Relaxed crystal structures

LiCuGa2Te4 (I-42m), relaxed in r2SCAN+rVV10:
{"group": "I-42m", "cell": {"a": 6.008, "c": 12.34}, "sites": [["Cu", "2a", 0, 0, 0], ["Ga", "4d", 0, 0.5, 0.25], ["Li", "2b", 0, 0, 0.5], ["Te", "8i", 0.243, 0.243, 0.1223]]}

CuZn2GaTe4 (I-42m), relaxed in PBEsol:
{"group": "I-42m", "cell": {"a": 6.027, "c": 12.034}, "sites": [["Cu", "2a", 0, 0, 0], ["Zn", "4d", 0, 0.5, 0.25], ["Ga", "2b", 0, 0, 0.5], ["Te", "8i", 0.2435, 0.2435, 0.1228]]}

CuZn2GaTe4 (Pmn21), relaxed in r2SCAN+rVV10:
{"group": "Pmn2_1", "cell": {"a": 8.514, "b": 7.361, "c": 7.023}, "sites": [["Zn", "4b", 0.251, 0.3322, 0], ["Cu", "2a", 0, 0.8377, 0.0008], ["Ga", "2a", 0, 0.17, 0.4988], ["Te", "2a", 0, 0.8363, 0.3655], ["Te", "2a", 0, 0.1635, 0.8739], ["Te", "4b", 0.2563, 0.3304, 0.3757]]}
